Relaxed structures from a DFT study of NH2CH2CH2NH adsorbed on Al/Ni-terminated NiAl(110)

They can include metastable forms and reference structures, such as a clean host or a free molecule. Learned potentials proposed many of the starting structures, and made any amorphous part.

A slab (Al32C2H7N2Ni32), relaxed in rev-vdW-DF2 with the first 32 atoms held:
75
Lattice="9.9787 0 0 -3.3262 9.408 0 0 0 22.5" pbc="T T F"
Ni 0 0 6
Al 2.495 0 6
Ni 4.989 0 6
Al 7.484 0 6
Al -0.832 2.352 6
Ni 1.663 2.352 6
Al 4.158 2.352 6
Ni 6.652 2.352 6
Ni -1.663 4.704 6
Al 0.832 4.704 6
Ni 3.326 4.704 6
Al 5.821 4.704 6
Al -2.495 7.056 6
Ni 0 7.056 6
Al 2.495 7.056 6
Ni 4.989 7.056 6
Al 0.832 1.176 8.037
Ni 3.326 1.176 8.037
Al 5.821 1.176 8.037
Ni 8.316 1.176 8.037
Ni 0 3.528 8.037
Al 2.495 3.528 8.037
Ni 4.989 3.528 8.037
Al 7.484 3.528 8.037
Al -0.832 5.88 8.037
Ni 1.663 5.88 8.037
Al 4.158 5.88 8.037
Ni 6.653 5.88 8.037
Ni -1.663 8.232 8.037
Al 0.832 8.232 8.037
Ni 3.326 8.232 8.037
Al 5.821 8.232 8.037
Ni 0.01 0.003 10.02
Ni 4.993 0.004 10.023
Al 7.483 0.005 10.044
Al 9.117 2.322 10.004
Ni 6.634 2.352 10.022
Al 5.821 4.708 10.027
Ni 5.013 7.088 9.993
Al -0.822 9.407 10.04
Al 4.149 2.344 10.056
Ni 1.65 2.363 10.067
Ni -1.652 4.712 10.054
Al 0.842 4.705 10.106
Ni 3.307 4.675 10.091
Ni 0.02 7.025 10.108
Al -2.475 7.063 10.051
Al 2.5 7.051 10.079
Ni -0.129 3.41 11.898
Ni 4.978 3.548 11.95
Ni 6.666 5.889 11.943
Ni 3.316 1.158 11.986
Ni 8.299 1.165 11.976
Al 4.233 5.942 12.034
Ni -1.648 8.258 11.963
Ni 3.371 8.281 11.979
Al 7.431 3.515 12.128
Ni 1.671 5.91 12.078
Al 0.863 8.255 12.138
Al 0.821 1.157 12.165
Al 5.806 1.19 12.165
Al 5.849 8.24 12.167
Al 2.499 3.48 12.258
Al -0.833 5.876 12.265
N 2.064 4.691 13.71
H 2.904 5.05 14.178
H 0.334 3.689 14.363
N -0.908 5.923 14.359
H -1.3 6.859 14.535
H -1.656 5.258 14.601
C 1.057 4.434 14.753
H 0.944 6.566 15.118
C 0.295 5.681 15.207
H 1.546 3.976 15.631
H -0.013 5.582 16.261

A slab (Al32C2H7N2Ni32), relaxed in rev-vdW-DF2 with the first 32 atoms held:
75
Lattice="9.9787 0 0 -3.3262 9.408 0 0 0 22.5" pbc="T T F"
Ni 0 0 6
Al 2.495 0 6
Ni 4.989 0 6
Al 7.484 0 6
Al -0.832 2.352 6
Ni 1.663 2.352 6
Al 4.158 2.352 6
Ni 6.652 2.352 6
Ni -1.663 4.704 6
Al 0.832 4.704 6
Ni 3.326 4.704 6
Al 5.821 4.704 6
Al -2.495 7.056 6
Ni 0 7.056 6
Al 2.495 7.056 6
Ni 4.989 7.056 6
Al 0.832 1.176 8.037
Ni 3.326 1.176 8.037
Al 5.821 1.176 8.037
Ni 8.316 1.176 8.037
Ni 0 3.528 8.037
Al 2.495 3.528 8.037
Ni 4.989 3.528 8.037
Al 7.484 3.528 8.037
Al -0.832 5.88 8.037
Ni 1.663 5.88 8.037
Al 4.158 5.88 8.037
Ni 6.653 5.88 8.037
Ni -1.663 8.232 8.037
Al 0.832 8.232 8.037
Ni 3.326 8.232 8.037
Al 5.821 8.232 8.037
Al 7.509 0.01 10.029
Al -0.822 2.347 10.047
Ni 1.67 2.349 10.021
Al 4.165 2.355 10.033
Ni 6.67 2.351 10.011
Al 0.825 4.688 10.042
Ni 3.318 4.7 10.026
Al 5.796 4.672 9.999
Ni 4.996 7.047 10.002
Al 2.503 7.06 10.047
Ni -1.67 4.721 10.075
Ni 0.008 7.043 10.127
Al -2.472 7.06 10.1
Ni -3.292 9.398 10.062
Al -0.824 9.391 10.102
Ni 1.669 9.407 10.05
Ni 6.517 5.763 11.885
Ni 1.666 5.86 11.933
Ni 3.372 8.266 11.932
Ni 3.374 1.242 11.962
Ni 8.344 1.177 11.978
Ni 0.008 3.494 11.979
Ni 4.978 3.528 11.971
Al 5.859 1.21 12.113
Al 5.797 8.22 12.101
Ni -1.679 8.262 12.11
Al 0.868 1.18 12.17
Al 2.492 3.535 12.169
Al 7.486 3.505 12.154
Al -0.788 5.811 12.244
Al 4.12 5.895 12.163
Al 0.886 8.268 12.216
N -1.469 6.899 13.693
H 7.523 6.638 13.825
N 1.054 8.374 14.289
H 2.072 8.497 14.4
H 0.609 9.255 14.585
H 1.041 6.321 14.686
C -0.933 7.133 15.046
C 0.576 7.232 15.102
H -1.377 8.054 15.471
H -1.232 6.297 15.705
H 0.897 7.341 16.151

A slab (Al32C2H7N2Ni32), relaxed in rev-vdW-DF2 with the first 32 atoms held:
75
Lattice="9.9787 0 0 -3.3262 9.408 0 0 0 22.5" pbc="T T F"
Ni 0 0 6
Al 2.495 0 6
Ni 4.989 0 6
Al 7.484 0 6
Al -0.832 2.352 6
Ni 1.663 2.352 6
Al 4.158 2.352 6
Ni 6.652 2.352 6
Ni -1.663 4.704 6
Al 0.832 4.704 6
Ni 3.326 4.704 6
Al 5.821 4.704 6
Al -2.495 7.056 6
Ni 0 7.056 6
Al 2.495 7.056 6
Ni 4.989 7.056 6
Al 0.832 1.176 8.037
Ni 3.326 1.176 8.037
Al 5.821 1.176 8.037
Ni 8.316 1.176 8.037
Ni 0 3.528 8.037
Al 2.495 3.528 8.037
Ni 4.989 3.528 8.037
Al 7.484 3.528 8.037
Al -0.832 5.88 8.037
Ni 1.663 5.88 8.037
Al 4.158 5.88 8.037
Ni 6.653 5.88 8.037
Ni -1.663 8.232 8.037
Al 0.832 8.232 8.037
Ni 3.326 8.232 8.037
Al 5.821 8.232 8.037
Ni 0.002 0 10.028
Ni 4.981 0 10.017
Al 7.478 0.007 10.044
Al 9.117 2.324 10.006
Ni 8.313 4.708 10
Al -2.473 7.066 10.04
Ni 5.019 7.09 9.99
Al -0.834 9.398 10.044
Ni 1.651 2.354 10.062
Al 4.165 2.368 10.107
Ni 6.629 2.36 10.056
Al 0.847 4.711 10.092
Ni 3.322 4.674 10.111
Al 5.806 4.691 10.085
Ni 0.031 7.042 10.072
Al 2.496 7.047 10.083
Ni -0.106 3.428 11.891
Ni 3.295 1.117 11.977
Ni 8.287 1.177 11.985
Ni 6.688 5.934 11.96
Al 4.215 5.977 12.011
Ni -1.655 8.233 11.99
Ni 3.356 8.274 11.982
Al 5.8 1.152 12.113
Al 7.489 3.552 12.097
Al -0.851 5.866 12.126
Ni 1.648 5.913 12.112
Al 0.811 1.155 12.17
Al 2.479 3.466 12.189
Ni 4.969 3.57 12.173
Al 0.848 8.233 12.177
Al 5.831 8.254 12.178
N 2.047 4.607 13.682
H 1.135 4.338 14.065
N 5.029 3.665 14.317
H 5.648 4.473 14.457
H 5.575 2.838 14.581
H 3.568 5.812 14.551
C 2.942 4.934 14.808
H 3.301 2.83 15.174
C 3.856 3.78 15.219
H 2.338 5.247 15.676
H 4.197 3.932 16.259

A slab (Al32C2H7N2Ni32), relaxed in rev-vdW-DF2 with the first 32 atoms held:
75
Lattice="9.9787 0 0 -3.3262 9.408 0 0 0 22.5" pbc="T T F"
Ni 0 0 6
Al 2.495 0 6
Ni 4.989 0 6
Al 7.484 0 6
Al -0.832 2.352 6
Ni 1.663 2.352 6
Al 4.158 2.352 6
Ni 6.652 2.352 6
Ni -1.663 4.704 6
Al 0.832 4.704 6
Ni 3.326 4.704 6
Al 5.821 4.704 6
Al -2.495 7.056 6
Ni 0 7.056 6
Al 2.495 7.056 6
Ni 4.989 7.056 6
Al 0.832 1.176 8.037
Ni 3.326 1.176 8.037
Al 5.821 1.176 8.037
Ni 8.316 1.176 8.037
Ni 0 3.528 8.037
Al 2.495 3.528 8.037
Ni 4.989 3.528 8.037
Al 7.484 3.528 8.037
Al -0.832 5.88 8.037
Ni 1.663 5.88 8.037
Al 4.158 5.88 8.037
Ni 6.653 5.88 8.037
Ni -1.663 8.232 8.037
Al 0.832 8.232 8.037
Ni 3.326 8.232 8.037
Al 5.821 8.232 8.037
Ni 4.985 0.007 10.024
Ni 6.648 2.342 10.024
Al -0.832 2.36 10.049
Ni 1.659 2.358 10.047
Al 4.155 2.358 10.037
Al 0.834 4.733 10.026
Ni 3.319 4.718 10.014
Al 5.798 4.669 9.997
Ni 8.306 4.707 10.001
Al 2.49 7.064 10.049
Al 4.144 9.395 10.037
Al 2.475 0.001 10.101
Ni 9.963 0.005 10.131
Al -2.498 7.079 10.099
Ni -0.02 7.088 10.065
Ni 5.011 7.057 10.077
Ni 8.279 1.166 11.928
Ni 0.021 3.589 11.927
Ni 6.588 5.711 11.882
Ni 3.364 1.235 11.968
Ni 4.991 3.519 11.97
Ni 1.659 5.904 11.979
Ni 3.302 8.233 11.983
Al 2.513 3.569 12.121
Al -0.833 5.851 12.1
Ni -1.614 8.215 12.111
Al 0.846 1.242 12.212
Al 5.824 1.179 12.174
Al 7.51 3.496 12.159
Al 4.138 5.876 12.154
Al 0.836 8.263 12.164
Al 5.752 8.262 12.252
N 7.026 7.946 13.686
H 7.033 6.922 13.8
N 0.662 1.411 14.279
H -0.348 1.502 14.469
H 1.067 2.341 14.461
H 2.304 0.208 14.764
C 1.281 0.373 15.138
C -2.851 8.503 15.053
H 6.115 8.686 15.466
H -2.366 7.761 15.709
H 1.328 0.711 16.186

A slab (Al32C2H7N2Ni32), relaxed in rev-vdW-DF2 with the first 32 atoms held:
75
Lattice="9.9787 0 0 -3.3262 9.408 0 0 0 22.5" pbc="T T F"
Ni 0 0 6
Al 2.495 0 6
Ni 4.989 0 6
Al 7.484 0 6
Al -0.832 2.352 6
Ni 1.663 2.352 6
Al 4.158 2.352 6
Ni 6.652 2.352 6
Ni -1.663 4.704 6
Al 0.832 4.704 6
Ni 3.326 4.704 6
Al 5.821 4.704 6
Al -2.495 7.056 6
Ni 0 7.056 6
Al 2.495 7.056 6
Ni 4.989 7.056 6
Al 0.832 1.176 8.037
Ni 3.326 1.176 8.037
Al 5.821 1.176 8.037
Ni 8.316 1.176 8.037
Ni 0 3.528 8.037
Al 2.495 3.528 8.037
Ni 4.989 3.528 8.037
Al 7.484 3.528 8.037
Al -0.832 5.88 8.037
Ni 1.663 5.88 8.037
Al 4.158 5.88 8.037
Ni 6.653 5.88 8.037
Ni -1.663 8.232 8.037
Al 0.832 8.232 8.037
Ni 3.326 8.232 8.037
Al 5.821 8.232 8.037
Al 7.48 0.002 10.049
Al 4.152 2.342 10.038
Ni 1.661 2.351 10.017
Al 0.835 4.713 10.038
Ni 3.32 4.705 10.016
Al -2.489 7.059 10.039
Ni 0.003 7.059 10.017
Al 2.492 7.05 10.037
Ni 4.987 7.064 10.008
Ni -3.316 9.399 10.012
Al -0.834 9.405 10.045
Ni 4.997 0.009 10.052
Al -0.833 2.355 10.051
Al 5.827 4.706 10.068
Ni 8.305 4.691 10.079
Ni 6.653 2.357 10.157
Ni 8.339 1.151 11.932
Ni 0.033 3.548 11.941
Ni 4.933 3.507 11.932
Ni 3.318 8.203 11.944
Ni 3.305 1.171 11.962
Ni 1.674 5.88 11.973
Ni 6.673 5.932 11.952
Ni -1.668 8.235 11.972
Al 0.823 1.181 12.149
Al -0.81 5.896 12.144
Al 4.17 5.881 12.127
Al 0.82 8.223 12.133
Al 2.487 3.523 12.153
Al 5.811 8.237 12.156
Al 5.784 1.161 12.323
Al 7.516 3.548 12.38
N 7.34 3.489 14.23
H 5.291 3.803 14.229
N 6.127 1.016 14.374
H 7.16 1.02 14.371
H 5.84 0.066 14.642
H 8.158 3.532 14.841
C 6.074 3.433 14.927
H 4.561 1.945 15.435
C 5.658 2.015 15.37
H 6.044 4.098 15.81
H 6.085 1.767 16.356
